Relaxed structures from a DFT study of these cases:
- an O vacancy with added N near the interface of amorphous Al2O3 on bixbyite In2O3(001)
- an O vacancy near the interface of amorphous Al2O3 on bixbyite In2O3(001)

They can include metastable forms and reference structures, such as a clean host or a free molecule. Learned potentials proposed many of the starting structures, and made any amorphous part.

A periodic cell (Al44In48NO137, charge +1), relaxed in r2SCAN:
230
Lattice="10.1571 0 0 0 10.1571 0 0 0 26.5713" pbc="T T T"
O 6.501 4.034 0.122
O 1.978 4.522 0.281
O 3.891 9.48 0.348
In 2.69 7.778 0.95
In 7.886 2.697 1.114
In 0.093 4.963 1.085
In 7.609 7.758 1.137
In 0.221 9.839 1.062
In 5.303 0.579 1.246
In 2.714 2.786 1.238
In 5.356 5.435 1.256
O 9.321 1.245 2.095
O 1.205 6.442 2.138
O 6.316 9.1 2.134
O 4.209 4.037 2.232
O 4.012 6.795 2.334
O 1.724 9.172 2.41
O 3.668 1.338 2.547
O 8.743 4.137 2.483
O 6.798 6.344 2.525
O 9.078 8.664 2.465
O 6.511 1.746 2.625
O 1.374 3.633 2.683
In 7.829 0.123 3.319
In 2.658 5.247 3.308
In 0.478 7.763 3.642
In 9.975 2.676 3.68
In 5.518 7.764 3.663
In 4.917 2.677 3.761
In 2.661 0.156 3.986
In 7.786 5.224 4.057
O 1.342 1.699 4.832
O 6.436 3.677 4.836
O 9.101 6.813 4.801
O 4.001 8.726 4.758
O 8.735 1.269 4.874
O 3.65 4.137 4.907
O 1.724 6.352 4.877
O 6.788 9.196 4.858
O 6.313 6.438 5.238
O 1.242 9.109 5.207
O 4.097 1.336 5.283
O 9.196 4.028 5.264
In 0.143 0.49 6.218
In 2.675 2.703 6.217
In 7.765 2.69 6.229
In 5.209 4.898 6.234
In 0.147 5.588 6.208
In 2.663 7.776 6.202
In 7.746 7.779 6.205
In 5.223 9.964 6.203
O 6.325 1.356 7.21
O 1.248 4.046 7.201
O 4.086 6.438 7.186
O 9.171 9.12 7.187
O 3.631 9.204 7.545
O 1.7 1.282 7.581
O 6.778 4.113 7.57
O 8.718 6.354 7.554
O 1.324 6.821 7.642
O 6.403 8.749 7.631
O 9.092 1.721 7.651
O 4.006 3.662 7.679
In 7.738 0.165 8.413
In 2.658 5.239 8.411
In 0.472 2.705 8.747
In 4.846 7.791 8.73
In 9.935 7.781 8.746
In 5.55 2.692 8.776
In 2.672 0.164 9.091
In 7.756 5.232 9.082
O 6.395 6.817 9.83
O 4.002 1.72 9.925
O 9.085 3.648 9.882
O 3.599 6.388 9.933
O 1.309 8.762 9.889
O 8.707 9.213 9.949
O 6.77 1.261 10.004
O 1.68 4.135 9.98
O 1.228 1.359 10.34
O 6.345 4.043 10.323
O 9.169 6.433 10.328
O 4.084 9.139 10.333
In 5.202 5.599 11.218
In 5.174 0.511 11.343
In 2.633 2.674 11.307
In 7.752 2.705 11.309
In 0.101 4.87 11.294
In 2.644 7.816 11.28
In 7.721 7.784 11.255
In 0.119 10.001 11.298
O 4.077 4.044 12.123
O 1.163 6.446 12.343
O 6.289 9.108 12.306
O 9.181 1.382 12.379
O 6.777 6.354 12.585
O 3.982 6.824 12.62
O 9.084 8.784 12.65
O 8.709 4.125 12.652
O 1.677 9.196 12.686
O 3.625 1.31 12.791
O 6.407 1.772 12.764
O 1.322 3.636 12.755
In 7.721 0.116 13.414
In 2.652 5.283 13.36
In 4.848 2.842 13.753
In 5.498 7.643 13.834
In 0.397 7.764 13.837
In 9.948 2.744 13.94
In 7.883 5.367 14.156
In 2.641 0.06 14.27
O 3.806 4.331 14.785
O 8.759 7.192 14.824
O 4.129 8.803 14.92
O 1.061 1.417 15.119
O 6.64 3.536 15.071
O 6.721 9.225 15.119
O 8.538 1.186 15.179
O 6.13 6.156 15.245
O 2.055 6.313 15.221
O 9.347 4.271 15.298
O 5.205 1.459 15.487
O 1.131 8.921 15.478
Al 7.08 1.999 15.815
Al 7.911 8.212 16.002
Al 5.074 9.851 15.962
Al 0.055 0.172 16.138
N 3.648 1.104 16.058
Al 6.023 4.749 16.256
Al 3.043 4.972 16.267
O 1.599 3.895 16.384
Al 1.998 2.152 16.7
Al 0.052 4.804 16.719
Al 1.659 7.333 16.666
O 9.121 9.137 16.941
O 4.614 4.119 17.106
O 0.075 6.542 17.169
O 7.464 4.851 17.38
O 7.076 7.59 17.39
O 0.773 1.062 17.535
O 7.238 2.044 17.552
O 2.832 6.146 17.614
O 5.639 9.809 17.6
O 1.462 8.507 18.044
O 9.767 3.916 18.283
O 2.489 2.796 18.426
Al 7.996 3.437 18.415
Al 7.627 6.29 18.406
Al 9.863 8.148 18.379
Al 4.21 3.206 18.56
Al 6.497 0.782 18.741
Al 5.878 8.25 18.659
O 4.152 7.962 18.984
Al 0.8 0.698 19.291
Al 1.112 3.59 19.328
O 5.015 1.792 19.365
Al 3.321 6.19 19.399
O 6.251 6.577 19.417
Al 2.622 8.707 19.367
O 8.927 6.948 19.456
O 9.749 9.552 19.607
O 6.94 3.909 19.715
O 4.3 4.562 19.661
O 6.806 9.399 19.667
O 2.492 0.263 19.771
O 7.736 1.453 20.004
O 0.333 2.198 20.154
O 1.877 4.909 20.193
O 2.116 7.329 20.316
Al 5.966 5.319 20.618
Al 8.254 9.838 20.681
Al 3.966 1.009 20.784
Al 6.529 2.567 20.921
O 4.315 6.255 21.226
Al 8.597 6.78 21.272
Al 3.741 4.237 21.437
O 3.134 2.48 21.507
Al 9.312 2.277 21.572
Al 1.682 6.163 21.649
O 5.575 1.226 21.73
O 7.339 5.672 21.745
O 5.486 3.938 21.793
O 7.938 8.369 21.813
O 3.772 9.495 21.776
O 9.201 0.547 22.013
O 10.078 6.11 22.012
O 7.801 2.951 22.098
Al 4.017 7.715 22.205
O 0.186 3.395 22.503
O 2.51 4.68 22.655
Al 1.863 2.862 22.819
O 1.52 0.978 22.937
O 2.426 7.353 22.87
Al 6.975 4.231 23.098
Al 2.96 10.153 23.204
Al 0.032 0.082 23.404
Al 9.986 4.953 23.416
Al 6.974 8.291 23.353
Al 5.761 1.185 23.48
O 5.249 7.739 23.496
O 0.133 8.577 23.953
O 6.932 10.023 23.978
O 4.135 0.928 24.118
O 6.197 2.731 24.162
O 8.462 4.663 24.18
O 6.151 5.389 24.173
O 7.976 7.368 24.443
Al 1.78 7.712 24.546
O 1.686 3.167 24.599
O 0.885 5.878 24.567
O 2.518 9.36 24.66
O 9.518 1.066 24.778
Al 4.858 6.363 24.892
Al 2.352 4.885 25.176
O 4.131 4.59 25.296
Al 7.514 5.789 25.274
Al 7.952 0.361 25.376
Al 9.472 7.776 25.398
O 3.159 6.815 25.456
Al 0.494 2.264 25.573
Al 5.294 3.276 25.572
Al 3.252 0.483 25.751
O 6.043 6.738 26.293
O 0.9 8.08 26.324
O 8.633 9.154 26.307
O 4.242 2.016 26.432
O 1.615 1.181 26.526
O 6.963 1.178 26.517
O 9.611 3.231 26.561
O 8.813 6.342 26.551

A periodic cell (Al44In48NO137, charge +1), relaxed in r2SCAN:
230
Lattice="10.1571 0 0 0 10.1571 0 0 0 26.5713" pbc="T T T"
O 9.561 3.227 0.006
O 8.793 6.343 0.003
O 6.473 4.038 0.116
O 1.929 4.499 0.243
O 3.859 9.489 0.32
In 2.671 7.781 0.942
In 7.848 2.691 1.122
In 0.071 4.955 1.095
In 7.59 7.767 1.141
In 0.199 9.842 1.052
In 5.27 0.575 1.236
In 2.69 2.789 1.22
In 5.347 5.439 1.279
O 9.301 1.242 2.086
O 1.198 6.445 2.123
O 6.293 9.104 2.131
O 4.185 4.034 2.216
O 3.997 6.8 2.335
O 1.71 9.179 2.394
O 3.646 1.343 2.53
O 8.72 4.13 2.486
O 6.791 6.347 2.531
O 9.066 8.664 2.458
O 6.488 1.74 2.618
O 1.355 3.641 2.668
In 7.816 0.122 3.317
In 2.648 5.248 3.308
In 0.473 7.764 3.637
In 9.969 2.671 3.675
In 5.514 7.763 3.67
In 4.904 2.679 3.754
In 2.656 0.155 3.979
In 7.786 5.225 4.063
O 1.344 1.702 4.822
O 6.435 3.674 4.823
O 9.104 6.811 4.8
O 3.998 8.729 4.751
O 8.739 1.263 4.863
O 3.648 4.138 4.896
O 1.722 6.356 4.871
O 6.79 9.188 4.853
O 6.318 6.438 5.239
O 1.243 9.107 5.197
O 4.096 1.332 5.268
O 9.203 4.027 5.257
In 0.152 0.489 6.213
In 2.683 2.699 6.215
In 7.776 2.687 6.218
In 5.218 4.894 6.229
In 0.155 5.581 6.211
In 2.667 7.776 6.201
In 7.757 7.776 6.207
In 5.228 9.964 6.2
O 6.347 1.35 7.178
O 1.259 4.038 7.198
O 4.097 6.438 7.179
O 9.191 9.111 7.19
O 3.643 9.196 7.535
O 1.717 1.269 7.572
O 9.112 1.719 7.637
O 6.803 4.117 7.555
O 8.735 6.353 7.556
O 1.337 6.815 7.643
O 6.419 8.748 7.623
O 4.029 3.66 7.658
In 7.767 0.152 8.403
In 2.679 5.232 8.401
In 4.869 7.784 8.728
In 0.498 2.679 8.752
In 5.587 2.687 8.752
In 9.953 7.771 8.76
In 2.689 0.154 9.091
In 7.777 5.229 9.085
O 6.42 6.82 9.832
O 6.815 1.256 9.95
O 4.039 1.71 9.865
O 9.12 3.638 9.887
O 3.624 6.369 9.934
O 1.333 8.747 9.9
O 1.724 4.107 9.964
O 8.738 9.203 9.967
O 1.244 1.334 10.348
O 6.389 4.035 10.306
O 9.186 6.417 10.338
O 4.12 9.132 10.314
In 5.224 5.569 11.2
In 5.227 0.52 11.315
In 2.705 2.65 11.278
In 7.802 2.672 11.296
In 0.156 4.857 11.272
In 2.685 7.821 11.275
In 7.741 7.792 11.273
In 0.146 9.953 11.342
O 4.131 4.02 12.155
O 1.22 6.423 12.298
O 6.317 9.119 12.32
O 9.22 1.329 12.409
O 6.429 1.806 12.649
O 6.778 6.321 12.559
O 4.028 6.846 12.619
O 3.632 1.249 12.678
O 1.398 3.623 12.723
O 8.858 4.046 12.69
O 9.091 8.721 12.727
O 1.718 9.156 12.726
In 2.705 5.288 13.317
In 7.703 0.122 13.519
In 4.853 2.791 13.84
In 5.524 7.646 13.833
In 0.027 2.59 13.897
In 0.448 7.699 13.858
In 7.854 5.252 14.018
In 2.797 0.042 14.242
O 3.808 4.457 14.803
O 8.962 6.786 14.911
O 6.682 3.676 14.988
O 4.254 8.911 15.009
O 1.637 1.612 15.13
O 6.896 8.881 15.066
O 8.967 1.004 15.182
O 2.033 6.437 15.172
O 6.413 1.163 15.252
O 6.359 6.296 15.328
N 4.841 1.51 15.524
O 1.102 8.958 15.484
O 9.183 3.605 15.56
Al 7.74 2.345 15.74
Al 5.491 9.896 15.859
Al 7.835 7.717 16.031
Al 2.976 5.084 16.226
Al 10.055 10.098 16.225
Al 6.135 4.817 16.257
O 1.43 4.098 16.384
Al 1.601 2.359 16.737
Al 1.604 7.355 16.67
Al 9.91 4.778 16.803
O 9.021 8.856 16.966
O 4.682 4.302 17.093
O 7.674 4.876 17.33
O 0.08 6.491 17.255
O 0.574 1.068 17.491
O 7.381 2.162 17.467
O 2.821 6.235 17.592
O 6.996 7.42 17.57
O 5.728 9.854 17.598
O 1.391 8.543 18.043
O 2.477 2.817 18.298
O 9.794 3.887 18.406
Al 9.804 7.973 18.406
Al 4.217 3.31 18.45
Al 6.583 0.945 18.609
Al 8.037 3.397 18.589
Al 7.447 6.094 18.696
Al 5.934 8.362 18.729
O 4.168 8.026 18.992
Al 0.764 0.63 19.24
O 5.087 1.96 19.324
Al 3.352 6.261 19.349
Al 2.603 8.714 19.328
Al 1.127 3.556 19.381
O 7.008 4.41 19.647
O 4.258 4.644 19.594
O 8.889 6.847 19.553
O 9.747 9.468 19.626
O 2.503 0.283 19.686
O 6.906 9.654 19.681
O 7.784 1.97 19.84
O 6.261 6.866 19.769
O 0.375 2.113 20.142
O 1.902 4.854 20.253
O 2.081 7.315 20.261
Al 3.942 1.042 20.736
Al 8.33 9.631 20.737
Al 5.89 5.493 20.802
Al 6.409 2.692 20.892
Al 3.611 4.268 21.343
O 4.216 6.273 21.267
Al 8.568 6.696 21.343
Al 9.181 2.294 21.424
O 3.063 2.488 21.436
Al 1.656 6.173 21.643
O 5.547 1.267 21.669
O 5.384 3.979 21.726
O 3.73 9.523 21.757
O 7.278 5.689 21.938
O 7.928 8.299 21.858
O 9.084 0.567 21.952
O 10.066 6.078 22.041
O 7.705 2.994 22.07
Al 3.959 7.751 22.227
O 0.095 3.385 22.385
O 2.45 4.676 22.669
Al 1.765 2.864 22.754
O 2.358 7.388 22.849
O 1.442 0.988 22.899
Al 2.895 0.032 23.171
Al 6.98 4.218 23.166
Al 10.1 0.12 23.37
Al 5.721 1.19 23.433
Al 9.992 4.9 23.437
Al 6.932 8.252 23.385
O 5.21 7.707 23.496
O 0.072 8.621 23.939
O 6.876 10.008 23.957
O 4.082 0.969 24.065
O 6.165 2.722 24.147
O 8.466 4.63 24.226
O 6.126 5.341 24.245
O 1.517 3.221 24.528
O 7.94 7.341 24.47
Al 1.738 7.736 24.539
O 0.836 5.921 24.574
O 2.497 9.374 24.626
O 9.438 1.092 24.745
Al 4.821 6.34 24.911
Al 2.295 4.899 25.144
O 4.066 4.577 25.262
Al 7.499 5.76 25.323
Al 7.896 0.356 25.366
O 3.125 6.823 25.441
Al 9.444 7.774 25.391
Al 0.42 2.274 25.561
Al 5.258 3.292 25.553
Al 3.222 0.496 25.724
O 6.004 6.741 26.309
O 0.875 8.103 26.305
O 8.598 9.158 26.295
O 4.211 2.02 26.405
O 1.578 1.198 26.477
O 6.92 1.178 26.509

A periodic cell (Al44In48NO137, charge +1), relaxed in r2SCAN:
230
Lattice="10.1571 0 0 0 10.1571 0 0 0 26.5713" pbc="T T T"
O 6.623 4.082 0.061
O 2.022 4.514 0.165
O 3.894 9.41 0.321
In 2.66 7.73 0.926
In 0.134 4.948 1.029
In 7.911 2.689 1.133
In 0.213 9.788 1.068
In 2.734 2.775 1.189
In 5.314 5.408 1.195
In 7.607 7.718 1.155
In 5.287 0.535 1.252
O 9.323 1.221 2.081
O 1.21 6.411 2.117
O 6.32 9.078 2.131
O 4.227 3.998 2.205
O 4 6.766 2.306
O 1.729 9.131 2.402
O 3.671 1.317 2.531
O 8.779 4.135 2.469
O 6.769 6.299 2.502
O 9.081 8.634 2.466
O 6.516 1.73 2.609
O 1.39 3.624 2.615
In 7.837 0.111 3.322
In 2.672 5.226 3.3
In 0.495 7.741 3.644
In 10 2.673 3.664
In 5.517 7.736 3.654
In 4.931 2.661 3.753
In 2.67 0.141 3.975
In 7.801 5.215 4.04
O 4.012 8.713 4.743
O 1.365 1.706 4.813
O 6.455 3.671 4.819
O 9.114 6.801 4.791
O 6.797 9.183 4.843
O 8.758 1.269 4.856
O 3.67 4.132 4.889
O 1.743 6.346 4.864
O 9.224 4.026 5.245
O 6.331 6.433 5.224
O 1.259 9.107 5.199
O 4.107 1.327 5.266
In 0.166 0.497 6.211
In 2.7 2.704 6.215
In 7.792 2.696 6.219
In 5.233 4.898 6.229
In 0.167 5.582 6.212
In 2.682 7.776 6.205
In 7.765 7.778 6.197
In 5.242 9.964 6.194
O 6.346 1.367 7.179
O 1.283 4.051 7.198
O 4.114 6.442 7.192
O 9.192 9.124 7.167
O 8.743 6.364 7.546
O 3.653 9.21 7.533
O 1.728 1.288 7.571
O 9.128 1.734 7.636
O 6.815 4.13 7.556
O 1.35 6.819 7.637
O 6.424 8.754 7.615
O 4.038 3.667 7.664
In 7.761 0.176 8.39
In 2.699 5.25 8.422
In 4.875 7.806 8.737
In 9.96 7.792 8.743
In 0.51 2.715 8.75
In 5.592 2.72 8.771
In 2.697 0.182 9.091
In 7.78 5.261 9.086
O 6.428 6.849 9.835
O 4.034 1.758 9.931
O 9.132 3.679 9.87
O 1.336 8.776 9.864
O 8.726 9.229 9.929
O 6.815 1.3 9.95
O 1.725 4.15 9.979
O 3.649 6.395 9.965
O 1.269 1.384 10.346
O 6.384 4.087 10.315
O 9.201 6.454 10.328
O 4.104 9.172 10.311
In 5.215 0.556 11.313
In 2.689 2.716 11.328
In 7.809 2.739 11.284
In 0.147 4.899 11.295
In 5.27 5.649 11.28
In 2.686 7.833 11.269
In 7.735 7.814 11.272
In 0.119 10.02 11.269
O 4.149 4.087 12.166
O 1.238 6.453 12.334
O 6.29 9.167 12.252
O 9.221 1.402 12.391
O 6.806 6.41 12.619
O 9.101 8.793 12.636
O 1.673 9.2 12.616
O 6.449 1.841 12.651
O 8.772 4.149 12.662
O 4.03 6.941 12.708
O 3.64 1.352 12.84
O 1.372 3.672 12.751
In 7.717 0.162 13.416
In 2.735 5.313 13.378
In 4.95 2.825 13.811
In 0.398 7.758 13.794
In 10.028 2.777 13.949
In 5.509 7.826 13.942
In 2.534 0.087 14.178
In 7.881 5.357 14.155
O 3.758 4.237 14.817
O 8.909 7.037 14.889
O 6.968 9.046 14.906
O 6.717 3.643 15.082
O 4.108 9.228 15.083
O 8.739 1.205 15.196
O 5.787 1.344 15.224
O 1.217 1.492 15.167
O 2.15 6.379 15.228
O 6.073 6.211 15.251
O 9.349 4.197 15.384
O 1.089 8.986 15.399
Al 7.29 2.081 15.785
Al 8.005 8.144 15.96
Al 0.022 0.226 16.121
Al 4.81 0.264 16.175
Al 6.043 4.814 16.271
Al 3.077 5.025 16.285
O 1.596 4.008 16.48
Al 1.694 7.371 16.667
Al 1.869 2.263 16.839
Al 0.03 4.841 16.793
N 3.687 1.661 16.851
O 9.139 9.13 16.932
O 4.628 4.243 17.135
O 0.132 6.579 17.235
O 7.497 4.895 17.383
O 7.088 7.624 17.359
O 0.626 1.145 17.566
O 7.325 2.092 17.551
O 2.927 6.253 17.613
O 5.665 9.906 17.577
O 1.456 8.609 17.972
Al 4.103 3.094 18.427
Al 8.006 3.491 18.441
O 9.759 4.016 18.413
Al 7.561 6.325 18.405
Al 9.857 8.175 18.363
O 2.319 2.89 18.605
Al 5.886 8.338 18.558
Al 6.537 0.833 18.734
O 4.173 8.121 18.978
Al 0.746 0.753 19.313
Al 3.614 6.33 19.323
O 6.089 6.543 19.305
Al 2.588 8.76 19.305
O 5.033 1.822 19.422
Al 1.028 3.638 19.545
O 8.842 6.983 19.462
O 4.193 4.529 19.631
O 6.842 9.397 19.608
O 9.753 9.549 19.641
O 6.913 3.925 19.714
O 2.453 0.296 19.758
O 7.703 1.448 20.032
O 2.097 7.281 20.126
O 0.238 2.196 20.245
Al 5.88 5.265 20.561
O 1.813 4.769 20.654
Al 8.226 9.859 20.683
Al 3.944 1.014 20.783
Al 6.462 2.554 20.898
O 4.304 6.298 21.164
Al 8.47 6.809 21.257
O 3.074 2.422 21.529
Al 3.608 4.215 21.455
Al 1.506 6.34 21.489
O 5.548 1.19 21.75
Al 9.283 2.278 21.674
O 7.211 5.704 21.723
O 5.415 3.92 21.761
O 7.858 8.393 21.822
O 3.72 9.461 21.759
O 9.959 6.149 21.982
O 9.129 0.54 22.068
O 7.754 2.98 22.08
Al 3.985 7.7 22.194
O 0.202 3.382 22.608
O 2.343 7.306 22.767
O 1.466 0.913 22.94
Al 1.898 2.787 22.919
Al 6.872 4.223 23.055
O 2.81 4.451 23.071
Al 2.918 10.117 23.188
Al 10.145 0.032 23.419
Al 9.905 4.96 23.392
Al 6.932 8.291 23.371
Al 5.713 1.163 23.489
O 5.202 7.74 23.503
O 0.077 8.515 23.941
O 6.882 10.005 24.016
O 4.09 0.877 24.122
O 6.147 2.72 24.149
O 8.364 4.667 24.136
O 6.033 5.361 24.173
O 7.905 7.318 24.447
O 0.867 5.807 24.501
Al 1.723 7.632 24.504
O 2.486 9.282 24.627
O 1.723 2.975 24.693
O 9.492 1.004 24.811
Al 4.845 6.45 24.906
Al 2.425 4.759 24.971
Al 7.451 5.709 25.323
O 3.136 6.765 25.343
Al 7.914 0.335 25.4
Al 9.413 7.734 25.394
Al 0.483 2.165 25.613
Al 5.364 3.204 25.638
O 4.222 4.578 25.558
Al 3.225 0.409 25.739
O 6.029 6.756 26.288
O 0.868 8.011 26.299
O 8.592 9.117 26.316
O 4.258 1.955 26.435
O 6.935 1.217 26.503
O 8.795 6.302 26.54
O 1.603 1.08 26.567
O 9.632 3.206 26.555

A periodic cell (Al44In48NO137, charge +1), relaxed in r2SCAN:
230
Lattice="10.1571 0 0 0 10.1571 0 0 0 26.5713" pbc="T T T"
O 6.509 4.056 0.111
O 1.974 4.534 0.275
O 3.89 9.487 0.338
In 2.688 7.784 0.95
In 7.886 2.71 1.112
In 0.093 4.976 1.08
In 7.612 7.767 1.142
In 0.223 9.845 1.062
In 5.302 0.582 1.243
In 2.716 2.798 1.235
In 5.356 5.444 1.253
O 9.323 1.252 2.084
O 1.212 6.448 2.134
O 6.318 9.105 2.132
O 4.218 4.038 2.225
O 4.016 6.799 2.33
O 1.73 9.177 2.406
O 3.674 1.342 2.541
O 8.753 4.141 2.477
O 6.806 6.344 2.521
O 9.086 8.668 2.465
O 6.518 1.748 2.618
O 1.381 3.639 2.68
In 7.835 0.126 3.316
In 2.67 5.248 3.305
In 0.49 7.764 3.643
In 9.991 2.67 3.673
In 5.534 7.758 3.662
In 4.928 2.675 3.756
In 2.681 0.148 3.982
In 7.801 5.219 4.052
O 1.361 1.691 4.822
O 6.457 3.667 4.825
O 9.121 6.801 4.795
O 4.018 8.716 4.752
O 8.759 1.258 4.864
O 3.666 4.13 4.899
O 1.742 6.347 4.874
O 6.808 9.184 4.852
O 6.332 6.429 5.233
O 1.267 9.098 5.205
O 4.119 1.323 5.274
O 9.217 4.019 5.253
In 0.169 0.48 6.21
In 2.698 2.687 6.209
In 7.794 2.678 6.218
In 5.235 4.883 6.226
In 0.173 5.569 6.204
In 2.688 7.761 6.201
In 7.772 7.765 6.198
In 5.247 9.949 6.198
O 6.361 1.335 7.185
O 1.272 4.024 7.196
O 4.114 6.42 7.183
O 9.204 9.101 7.176
O 8.747 6.338 7.545
O 3.667 9.178 7.536
O 1.734 1.257 7.574
O 9.127 1.705 7.64
O 6.811 4.098 7.555
O 1.357 6.795 7.64
O 6.436 8.729 7.625
O 4.04 3.641 7.658
In 7.777 0.141 8.398
In 2.693 5.209 8.4
In 0.513 2.67 8.75
In 5.585 2.665 8.749
In 4.893 7.757 8.728
In 9.968 7.76 8.737
In 2.714 0.138 9.083
In 7.79 5.211 9.073
O 6.434 6.783 9.838
O 4.046 1.692 9.891
O 9.124 3.627 9.873
O 3.652 6.326 9.934
O 1.35 8.733 9.875
O 8.746 9.187 9.944
O 6.816 1.237 9.966
O 1.737 4.088 9.973
O 1.278 1.325 10.346
O 6.377 4.013 10.295
O 9.216 6.407 10.316
O 4.132 9.101 10.312
In 5.241 5.527 11.232
In 2.693 7.763 11.24
In 5.239 0.487 11.315
In 2.708 2.63 11.311
In 7.775 2.683 11.291
In 0.163 4.845 11.265
In 7.767 7.751 11.254
In 0.16 9.963 11.293
O 4.139 3.967 12.2
O 1.238 6.393 12.314
O 6.338 9.075 12.296
O 9.234 1.361 12.362
O 8.771 4.108 12.627
O 6.826 6.295 12.571
O 4.031 6.81 12.62
O 3.693 1.186 12.725
O 6.45 1.768 12.712
O 1.391 3.614 12.747
O 9.13 8.748 12.659
O 1.728 9.112 12.662
In 7.761 0.122 13.393
In 2.725 5.249 13.359
In 5.573 7.589 13.804
In 0.456 7.699 13.82
In 4.777 2.667 13.919
In 9.985 2.769 13.879
In 7.884 5.279 14.146
In 2.767 10.024 14.213
O 3.911 4.438 14.836
O 8.901 7.013 14.829
O 4.307 8.852 14.98
O 6.955 9.028 15.031
O 6.664 3.572 15.061
O 8.706 1.149 15.182
O 1.065 1.526 15.15
O 2.059 6.376 15.21
O 5.705 1.256 15.318
O 9.313 4.168 15.348
O 6.209 6.195 15.277
O 1.131 8.962 15.445
N 2.68 1.543 15.477
Al 7.237 2.036 15.762
Al 5.515 9.772 15.838
Al 8.049 8.027 15.996
Al 0.021 0.174 16.138
Al 5.99 4.75 16.231
Al 3.034 5.019 16.282
O 1.542 4.028 16.466
Al 10.125 4.848 16.749
Al 1.649 7.367 16.678
Al 1.77 2.301 16.868
O 9.147 9.084 16.935
O 4.602 4.109 17.133
O 0.062 6.575 17.204
O 7.451 4.868 17.385
O 7.097 7.604 17.402
O 7.294 2.055 17.53
O 0.591 1.133 17.578
O 2.852 6.209 17.622
O 5.627 9.83 17.558
O 1.441 8.553 18.044
O 9.737 3.96 18.336
Al 7.971 3.451 18.426
Al 7.589 6.293 18.434
Al 9.847 8.155 18.405
O 2.436 2.834 18.488
Al 4.178 3.244 18.592
Al 5.861 8.28 18.642
Al 6.488 0.817 18.706
O 4.136 8.029 19.013
Al 0.727 0.725 19.32
O 4.973 1.801 19.34
Al 1.059 3.643 19.406
Al 3.341 6.262 19.413
O 6.196 6.599 19.41
Al 2.591 8.754 19.373
O 8.895 6.954 19.477
O 6.778 9.433 19.647
O 9.71 9.557 19.633
O 6.893 3.93 19.712
O 4.263 4.604 19.678
O 2.437 0.308 19.773
O 7.698 1.478 20.004
O 0.292 2.227 20.196
O 1.856 4.935 20.259
O 2.087 7.362 20.309
Al 5.934 5.343 20.625
Al 8.208 9.866 20.687
Al 3.935 1.038 20.782
Al 6.507 2.593 20.925
O 4.289 6.298 21.232
Al 8.572 6.808 21.286
O 3.106 2.513 21.509
Al 3.704 4.275 21.452
Al 9.291 2.303 21.614
O 5.546 1.256 21.726
O 7.312 5.695 21.74
Al 1.659 6.206 21.662
O 5.455 3.967 21.798
O 7.897 8.395 21.814
O 3.74 9.528 21.769
O 9.163 0.569 22.026
O 10.054 6.144 22.028
O 7.776 2.983 22.099
Al 3.998 7.755 22.214
O 0.17 3.426 22.53
O 2.505 4.709 22.704
Al 1.848 2.886 22.835
O 1.492 1 22.932
O 2.404 7.389 22.871
Al 6.947 4.259 23.101
Al 2.933 0.023 23.204
Al 0.01 0.097 23.407
Al 9.963 4.985 23.431
Al 6.95 8.316 23.363
Al 5.739 1.21 23.479
O 5.225 7.774 23.504
O 0.114 8.593 23.954
O 6.913 10.049 23.981
O 4.114 0.95 24.113
O 6.176 2.756 24.158
O 8.436 4.686 24.181
O 6.129 5.422 24.166
O 7.958 7.388 24.444
O 1.688 3.168 24.612
O 0.868 5.897 24.577
Al 1.763 7.734 24.555
O 2.498 9.384 24.66
O 9.507 1.082 24.782
Al 4.843 6.386 24.9
Al 2.347 4.896 25.166
O 4.128 4.61 25.319
Al 7.491 5.806 25.28
Al 7.94 0.377 25.379
Al 9.456 7.79 25.399
O 3.146 6.834 25.45
Al 0.489 2.272 25.581
Al 5.287 3.291 25.58
Al 3.245 0.497 25.753
O 6.033 6.757 26.294
O 0.89 8.094 26.324
O 8.621 9.169 26.308
O 4.24 2.026 26.43
O 1.61 1.189 26.532
O 6.951 1.201 26.511
O 8.804 6.357 26.548
O 9.605 3.247 26.555
